Relaxed structures: amorphous Pb50Hf26La14W10 oxide

A learned potential made each cell by melting and quenching, and DFT then relaxed it at 0 K.

A cell of the glass, with its volume free (Hf10La6O61Pb20W4), relaxed in r2SCAN+rVV10:
101
Lattice="11.9546 0 0 0 11.9546 0 0 0 11.9546" pbc="T T T"
O 9.601 3.718 0.041
La 0.844 8.019 0.006
W 8.931 9.461 0.024
W 11.218 4.447 0.32
O 9.317 11.149 0.531
Pb 5.673 1.448 0.707
O 10.953 6.181 0.804
O 1.904 5.799 1.137
O 4.814 6.294 1.058
O 2.816 8.231 1.299
O 8.609 8.409 1.42
O 0.099 3.386 1.472
O 7.9 1.763 1.618
Pb 11.467 11.465 1.611
Pb 7.571 4.112 1.686
O 5.484 3.352 1.886
W 3.334 6.444 2.037
O 11.628 9.085 1.973
O 4.758 0.265 2.265
Pb 2.538 0.463 2.815
La 10.271 7.342 2.983
O 10.099 0.317 3.136
Pb 5.342 10.306 3.107
O 3.498 4.949 3.193
La 1.604 9.003 3.447
Hf 8.158 0.981 3.55
La 1.236 3.76 3.568
O 3.666 7.541 3.552
O 7.43 11.177 3.642
O 3.213 2.302 3.662
Hf 4.87 3.396 3.843
O 10.77 5.209 3.795
O 1.045 6.579 3.981
O 0.557 1.566 4.07
O 6.442 2.015 4.222
O 3.064 10.736 4.287
O 8.465 6.762 4.461
Pb 6.252 7.14 4.495
O 0.208 10.674 4.612
O 5.989 4.97 4.686
Pb 8.875 4.407 4.801
Hf 11.165 0.448 4.912
O 9.197 1.211 5.356
O 11.067 7.983 5.381
O 5.349 10.792 5.367
Hf 11.784 5.96 5.545
Pb 2.944 6.612 5.611
O 0.614 4.104 5.724
O 1.9 8.685 5.728
Pb 7.402 10.069 5.811
O 4.359 3.408 5.916
Pb 5.545 1.109 6.171
Hf 3.471 10.094 6.214
Hf 0.067 9.526 6.409
O 9.982 5.42 6.466
O 4.427 8.365 6.462
O 10.419 10.912 6.535
Pb 8.857 7.357 6.738
Hf 5.566 4.672 6.818
O 6.621 6.517 6.83
O 11.437 1.293 6.925
O 7.237 3.337 6.896
O 7.465 11.923 7.076
Pb 1.943 1.286 7.255
Hf 9.418 0.476 7.431
O 0.725 6.27 7.373
O 1.726 10.522 7.429
Pb 11.362 3.503 7.746
O 4.254 5.899 7.761
O 4.305 11.067 7.852
O 6.702 9.133 8.13
Hf 5.316 7.666 8.192
O 11.441 8.932 8.212
O 9.195 2.318 8.363
O 1.443 2.934 8.692
W 7.579 3.271 8.726
O 5.797 3.943 8.806
Pb 2.177 5.32 8.94
Pb 11.142 6.925 8.98
O 8.458 4.745 9.227
La 6.555 11.107 9.199
O 9.026 11.732 9.315
O 2.042 0.378 9.388
O 3.915 8.586 9.395
Hf 3.056 10.565 9.443
Pb 11.786 10.881 9.517
O 7.148 1.925 9.901
O 5.934 6.755 10.027
O 1.012 6.898 10.102
O 0.096 4.327 10.732
O 1.537 9.889 10.677
O 4.598 10.925 10.671
Pb 1.544 2.056 10.794
Pb 7.99 6.317 10.789
Pb 4.91 4.856 10.891
O 7.415 9.55 11.033
O 11.435 1.22 11.071
La 9.27 1.352 11.147
O 10.341 8.872 11.059
Pb 4.82 8.727 11.53
O 6.953 4.549 11.594

A cell of the glass, with its volume free (Hf10La6O61Pb20W4), relaxed in r2SCAN+rVV10:
101
Lattice="11.9709 0 0 0 11.9709 0 0 0 11.9709" pbc="T T T"
O 4.186 6.263 0.359
O 1.889 5.439 0.54
Pb 8.902 4.229 0.585
Hf 0.673 9.393 0.669
O 4.454 0.868 0.822
O 0.02 11.388 0.776
Pb 2.257 1.25 0.891
Pb 9.704 7.687 0.935
Pb 6.13 11.354 0.886
O 0.284 7.364 1.075
O 0.489 3.231 1.17
Pb 6.212 7.359 1.29
O 3.517 3.502 1.448
Hf 2.638 7.237 1.535
La 5.759 2.634 1.689
Hf 0.147 5.265 1.721
O 8.171 9.111 1.944
Pb 9.461 10.959 1.887
O 6.273 5.076 1.992
O 10.953 9.299 2.048
O 4.353 7.995 2.392
O 9.129 2.882 2.536
O 1.803 9.063 2.458
O 6.675 0.533 2.649
O 10.38 6.276 2.6
Pb 11.24 2.144 2.706
O 1.542 6.256 2.999
O 11.639 4.168 3.473
O 6.947 6.977 3.511
O 2.046 0.946 3.745
La 11.876 7.859 3.734
O 4.26 5.17 3.82
W 6.03 5.355 3.862
O 4.531 2.276 3.955
La 8.079 1.381 4.127
O 6.753 3.697 4.174
Pb 0.355 11.223 4.169
O 9.408 11.198 4.233
Pb 7.364 9.041 4.336
La 3.576 9.214 4.344
Pb 9.739 4.948 4.371
W 3.524 1.085 4.76
O 4.465 11.525 4.83
Pb 2.187 5.185 5.035
O 2.925 7.293 5.403
O 11.069 6.395 5.569
O 11.46 9.23 5.6
O 1.901 10.419 5.583
O 6.047 5.777 5.712
O 5.423 9.045 5.857
O 9.557 1.81 5.996
O 8.967 8.595 5.986
O 6.533 1.337 6.073
Hf 9.698 10.519 6.121
O 3.238 1.815 6.366
La 5.436 3.43 6.4
O 11.492 11.645 6.386
O 8.103 11.351 6.945
O 3.504 4.772 6.982
Pb 4.499 7.045 6.961
Hf 10.619 7.692 7.009
Pb 5.703 11.006 6.989
Pb 11.453 1.738 7.175
Hf 0.754 9.937 7.247
Hf 8.067 1.487 7.424
O 7.513 3.467 7.529
O 0.531 7.981 7.728
O 10.492 9.712 7.929
O 2.707 9.798 8.164
Pb 9.432 4.3 8.54
La 2.548 3.458 8.62
O 9.743 1.883 8.704
O 4.925 3.076 8.753
O 10.067 6.92 8.791
O 0.699 11.134 8.923
O 2.97 0.763 9.084
O 7.285 0.887 9.18
O 0.295 4.277 9.409
W 2.728 11.021 9.545
Pb 6.205 4.669 9.613
Pb 9.375 9.36 9.8
Pb 0.116 6.646 9.948
O 3.296 5.309 10.048
O 4.366 10.617 10.129
Pb 5.241 1.278 10.198
O 8.092 3.585 10.288
Pb 3.842 7.547 10.361
O 0.375 1.44 10.49
Hf 8.68 1.468 10.585
O 9.713 11.667 10.614
Hf 11.728 11.564 10.74
O 11.361 9.369 10.982
O 2.323 3.16 11.091
Hf -0.001 3.267 11.145
O 1.851 10.848 11.18
O 5.18 3.811 11.479
O 10.119 2.508 11.634
O 2.342 8.313 11.804
O 7.204 1.311 11.943
W 3.437 4.478 11.875
O 11.029 5.079 11.913

A cell of the glass, with its volume free (Hf11La4O60Pb20W4), relaxed in r2SCAN+rVV10:
99
Lattice="11.8609 0 0 0 11.8609 0 0 0 11.8609" pbc="T T T"
O 4.046 4.584 0.108
O 5.19 1.695 0.428
Pb 7.288 11.294 0.369
Pb 0.049 4.742 0.743
Pb 7.761 7.936 0.684
O 1.953 9.552 0.679
O 2.369 6.672 0.815
Pb 0.335 8.018 0.829
O 5.539 6.984 1.084
O 7.297 4.831 1.152
Hf 10.571 10.913 1.388
O 0.689 11.716 1.419
O 8.724 10.06 1.666
Pb 3.1 4.672 2.137
W 5.247 1.571 2.202
Pb 0.262 1.889 2.177
O 9.588 3.438 2.169
O 4.24 9.289 2.169
W 8.476 4.774 2.536
O 9.441 6.279 2.631
O 11.254 9.451 2.611
O 4.09 0.324 2.696
O 10.316 0.608 2.679
O 6.907 1.052 2.706
O 4.813 3.14 2.919
La 2.29 10.384 2.932
Hf 5.134 7.778 2.992
O 7.101 8.102 2.998
O 3.914 6.211 3.517
La 9.236 8.682 3.763
O 1.607 0.656 3.942
O 7.683 4.397 4.067
Pb 8.819 1.078 4.21
O 2.112 8.687 4.527
Pb 1.875 6.504 4.682
O 0.496 3.071 4.849
O 4.963 8.489 4.956
Pb 5.84 10.579 4.976
O 9.014 10.78 5.178
W 1.568 1.766 5.351
O 8.359 7.065 5.497
Pb 6.222 5.85 5.557
O 10.728 8.086 5.707
O 3.735 10.898 5.778
O 3.14 2.456 5.89
Pb 11.824 10.402 5.94
Hf 3.316 9.001 6.22
Pb 5.526 2.055 6.286
O 3.052 6.82 6.563
O 0.772 0.868 6.665
W 9.562 7.25 6.885
O 6.265 4.005 6.975
O 6.721 10.128 6.996
O 8.01 0.946 7.227
O 1.556 9.465 7.237
Hf 8.563 10.874 7.206
Pb 9.866 2.6 7.548
Pb 1.617 4.185 7.597
O 8.782 5.7 7.675
O 8.904 8.621 7.802
O 10.569 10.813 7.806
O 5.911 6.478 7.862
O 11.126 6.716 7.926
O 4.274 8.785 8.033
Pb 2.967 11.782 8.257
O 4.958 1.449 8.377
Hf 3.962 6.803 8.381
Hf 7.067 4.866 8.692
O 2.08 2.315 8.809
Pb 6.565 8.75 8.848
O 11.599 3.773 8.887
O 8.362 3.314 9.006
O 3.169 4.955 9.021
Pb 0.489 8.491 8.973
Pb 7.025 1.267 9.28
O 8.433 10.938 9.33
O 10.347 1.498 9.515
O 2.353 7.494 9.592
O 0.553 0.076 9.738
Pb 10.351 5.464 9.686
Hf 10.374 11.359 9.84
Hf 0.514 2.21 10.117
O 5.874 3.97 10.08
O 7.319 6.153 10.296
La 3.831 2.722 10.399
O 4.546 6.721 10.445
O 3.222 10.794 10.479
Hf 2.425 5.82 10.842
O 0.353 6.249 10.814
O 1.593 3.95 11.083
O 11.343 10.185 11.375
Hf 1.52 11.289 11.392
O 1.953 1.395 11.462
Pb 9.058 2.411 11.531
Hf 5.845 5.509 11.521
O 6.382 9.399 11.542
La 4.048 8.795 11.646
O 9.576 0.177 11.707
O 11.201 2.758 11.785

A cell of the glass, with its volume free (Hf10La6O60Pb19W4), relaxed in r2SCAN+rVV10:
99
Lattice="11.8365 0 0 0 11.8365 0 0 0 11.8365" pbc="T T T"
La 1.872 7.179 0.065
O 7.681 3.07 0.36
O 0.579 5.015 0.369
W 8.084 1.235 0.476
Pb 7.542 9.666 0.595
O 9.621 0.141 0.677
O 0.391 0.602 0.655
Pb 4.747 3.822 0.722
O 6.911 7.434 0.786
O 2.033 9.405 0.904
Pb 10.731 3.619 1.071
O 9.414 5.512 1.092
Pb 11.62 10.111 1.161
O 3.254 5.412 1.255
O 3.386 0.217 1.379
O 1.817 2.975 1.634
O 5.551 9.999 1.636
Pb 7.459 5.039 1.886
Hf 1.685 1.052 2.101
Pb 5.215 7.769 2.234
O 7.843 1.193 2.278
Hf 1.64 4.887 2.38
O 1.318 6.945 2.478
Pb 10.687 6.941 2.612
Pb 5.139 0.217 2.863
O 11.432 4.76 2.942
Pb 2.422 9.258 3.127
O 1.067 11.002 3.17
O 9.582 9.938 3.398
O 11.776 1.498 3.51
La 9.622 0.359 3.697
O 8.325 3.772 3.675
O 2.713 1.209 3.966
O 5.617 3.79 4.001
O 6.616 8.517 4.02
O 1.982 4.343 4.322
O 4.609 10.338 4.307
O 9.275 7.066 4.517
Hf 8.592 8.94 4.767
W 7.088 3.247 4.906
O 7.381 10.851 4.932
Hf 1.033 0.41 4.961
Pb 11.606 3.692 4.956
Pb 3.159 6.409 5.131
O 8.252 1.696 5.329
La 3.504 2.803 5.51
W 5.705 9.421 5.457
O 5.776 1.874 5.656
O 10.982 11.683 5.729
Pb 0.39 9.003 5.766
O 1.875 10.758 6.018
O 4.508 8.229 6.056
O 7.291 4.374 6.263
Hf 7.005 0.38 6.364
O 1.381 1.813 6.35
O 7.204 8.571 6.442
O 9.827 9.2 6.363
O 11.449 5.648 6.518
O 3.869 4.942 6.565
Pb 9.294 6.395 6.715
O 1.958 7.344 6.845
O 5.66 10.664 6.903
Hf 10.259 10.939 7.515
O 8.366 11.486 7.602
O 3.681 2.075 7.932
O 0.22 9.824 7.873
Pb 1.606 0.104 8.064
Pb 5.395 5.166 8.064
Hf 0.671 6.334 8.088
Pb 3.299 8.668 8.192
O 6.399 1.219 8.318
Pb 11.079 3.195 8.503
La 7.417 9.395 8.633
O 11.094 0.527 8.723
O 10.809 7.156 8.753
O 4.774 7.129 8.941
O 1.007 4.661 9.026
W 4.802 1.373 9.109
O 9.672 9.718 9.221
O 1.473 7.767 9.511
O 4.072 11.664 9.648
O 7.586 7.243 9.702
Hf 11.513 8.955 9.693
Pb 7.755 3.346 9.842
O 9.681 4.426 9.849
O 4.952 2.528 10.431
O 0.059 2.408 10.483
O 9.074 1.559 10.612
O 6.133 9.39 10.611
La 9.503 6.501 10.744
O 0.075 10.656 10.674
Hf 10.996 0.645 10.839
Hf 5.804 7.206 10.776
Pb 1.839 3.606 10.915
O 5.801 5.236 11.181
O 11.244 7.972 11.463
O 6.694 0.3 11.739
O 4.131 7.92 11.713
La 4.043 10.343 11.695

A cell of the glass, with its volume free (Hf10La6O61Pb20W4), relaxed in r2SCAN+rVV10:
101
Lattice="12.0288 0 0 0 12.0288 0 0 0 12.0288" pbc="T T T"
O 6.824 9.353 0.046
O 4.879 11.359 0.185
Pb 1.487 7.756 0.436
O 7.89 2.66 0.52
Pb 8.034 4.774 0.517
Pb 9.952 7.622 0.5
O 3.867 8.976 0.557
O 9.825 10.353 0.628
O 0.444 1.459 0.707
O 1.506 9.995 0.923
W 3.272 10.694 0.876
O 3.474 2.553 1.059
La 6.003 7.345 1.154
O 6.021 4.915 1.282
La 6.68 10.939 1.936
O 5.885 1.232 2.361
O 9.139 4.509 2.501
O 4.143 6.637 2.524
O 11.152 8.84 2.532
O 8.38 9.323 2.468
O 3.551 11.229 2.54
O 11.471 11.529 2.499
La 4.337 4.04 2.594
W 10.05 10.236 2.552
Pb 8.021 2.133 2.715
Pb 11.583 1.775 2.775
O 8.809 11.94 2.832
O 7.819 6.7 2.947
O 5.599 8.768 3.052
O 2.441 4.064 4.017
W 8.629 5.413 4.036
W 4.214 7.773 4.048
O 2.784 8.777 4.024
Pb 4.932 0.709 4.324
Pb 1.439 5.98 4.301
O 0.962 1.026 4.434
Pb 7.508 8.529 4.445
O 9.934 10.297 4.49
Pb 0.711 10.756 4.478
O 6.773 11.348 4.529
O 5.392 3.263 4.58
O 10.036 6.177 4.809
O 8.561 3.68 4.893
O 3.634 6.306 5.024
Hf 8.705 11.865 5.028
O 10.221 1.174 5.125
O 7.133 5.627 5.167
O 5.35 8.173 5.489
O 7.662 1.6 6.071
O 11.226 3.404 6.053
Hf 6.69 3.723 6.055
Hf 0.188 1.568 6.195
La 3.38 3.975 6.17
Hf 9.453 2.541 6.563
O 1.492 5.614 6.579
O 0.264 11.664 6.798
La 11.173 5.568 7.002
O 8.957 11.323 6.986
O 5.405 4.958 7.061
O 1.768 2.37 7.202
O 5.298 2.444 7.188
Pb 5.602 7.118 7.453
O 8.395 3.979 7.553
Pb 8.28 9.192 7.579
Pb 6.382 0.315 7.653
O 10.599 1.433 7.803
O 3.568 7.739 7.822
O 9.54 6.904 8.122
O 0.266 7.308 8.319
O 10.348 9.446 8.258
Hf 10.801 11.413 8.261
Hf 2.135 6.624 8.406
O 2.966 4.761 8.731
O 11.926 4.219 8.881
Pb 2.213 11.88 8.994
Hf 1.626 3.191 9.087
Pb 5.364 3.296 9.216
Pb 8.251 5.652 9.272
O 7.215 10.204 9.313
O 6.857 1.523 9.409
Hf 10.847 7.943 9.538
O 0.334 10.851 9.479
O 0.94 1.457 9.932
O 3.386 2.279 9.989
O 9.81 11.561 10.097
O 2.295 6.99 10.418
Pb 5.175 9.167 10.359
Pb 8.747 1.599 10.592
O 10.409 6.128 10.557
O 9.1 8.48 10.613
O 5.455 6.981 10.877
Pb 11.235 4.084 11.007
Hf 8.303 10.339 10.989
Pb 3.765 5.438 11.078
O 1.462 3.851 11.151
O 11.746 8.511 11.313
O 2.463 11.912 11.613
La 11.906 11.299 11.736
Hf 2.12 1.995 11.787
O 7.623 0.023 11.906
Pb 5.618 1.539 12.026

A cell of the glass, with its volume free (Hf10La6O61Pb20W4), relaxed in r2SCAN+rVV10:
101
Lattice="12.1 0 0 0 12.1 0 0 0 12.1" pbc="T T T"
O 7.328 5.569 -0.001
O 6.797 12.015 0.048
O 1.064 0.142 0.461
O 3.843 0.822 0.528
O 11.557 9.448 0.482
W 1.476 5.021 0.649
Pb 11.265 2.328 0.737
O 1.987 3.253 0.671
O 6.39 7.951 0.824
O 2.154 9.381 0.838
O 11.81 4.578 0.953
O 0.74 6.967 0.969
O 6.296 3.051 1.332
Pb 8.28 4.006 1.374
Pb 8.54 11.289 1.356
Hf 2.252 1.349 1.656
Pb 5.782 6.053 1.727
Pb 10.778 7.57 1.688
Hf 0.745 10.587 1.694
O 2.673 5.71 1.859
La 4.801 10.802 2.114
Hf 2.114 7.873 2.423
O 0.258 1.719 2.593
O 11.06 11.273 2.627
O 2.416 11.662 2.685
O 7.098 10.517 2.782
O 7.642 5.469 2.88
O 3.936 8.453 2.901
O 9.233 1.135 2.987
O 5.458 0.781 3.063
O 2.673 2.41 3.328
Pb 5.147 2.869 3.275
O 1.026 9.337 3.27
W 10.655 0.435 3.925
O 1.573 6.885 4.178
La 7.089 12.092 4.431
Hf 1.039 2.072 4.533
Pb 2.791 5.021 4.575
O 0.343 0.078 4.662
O 4.752 10.694 4.66
Pb 9.969 8.839 4.807
O 11.001 2.093 4.858
O 0.686 4.044 4.913
Pb 7.787 5.629 5.043
O 9.913 6.466 5.02
Pb 4.95 8.556 4.991
La 2.374 10.987 5.024
O 9.642 11.613 5.09
O 9.116 3.905 5.203
O 6.688 2.354 5.337
Hf 10.933 4.778 5.513
O 2.404 1.286 5.827
O 2.82 8.819 6.037
Hf 1.212 7.48 6.149
O 11.724 8.722 6.112
O 2.568 5.88 6.635
O 11.929 6.077 6.736
O 7.024 11.925 6.734
Pb 9.467 2.245 6.756
O 5.054 4.17 6.805
O 8.755 8.906 6.779
W 6.021 2.69 6.959
O 10.587 4.063 7.397
O 5.186 9.429 7.48
O 4.946 1.347 7.577
Pb 8.944 10.993 7.629
O 12.044 1.641 7.669
O 3.251 11.121 7.728
Pb 2.605 1.2 7.935
Hf 5.507 11.335 7.938
La 10.392 7.592 7.983
O 7.345 3.017 8.061
Hf 3.193 8.951 8.134
Pb 6.596 7.681 8.15
O 1.441 7.918 8.172
Pb 0.443 4.593 8.436
Pb 3.603 5.256 8.444
O 4.256 7.29 8.667
O 7.173 10.642 8.998
W 11.74 1.253 9.385
O 10.014 0.973 9.611
O 11.497 6.13 9.631
O 8.499 6.857 9.594
O 11.076 8.989 9.615
O 0.622 11.898 9.793
O 5.006 11.691 9.87
O 2.714 9.253 10.081
O 6.246 8.38 10.294
O 0.093 2.673 10.388
Pb 9.691 5.179 10.565
La 0.722 7.929 10.702
Hf 6.456 10.469 10.875
Pb 10.367 10.526 10.957
La 2.863 11.34 10.986
O 1.869 5.566 11.095
Hf 7.802 7.522 11.506
Pb 4.335 7.926 11.511
O 8.252 9.592 11.603
Pb 5.675 1.82 11.656
O 4.739 10.062 11.925
O 9.751 7.006 11.988
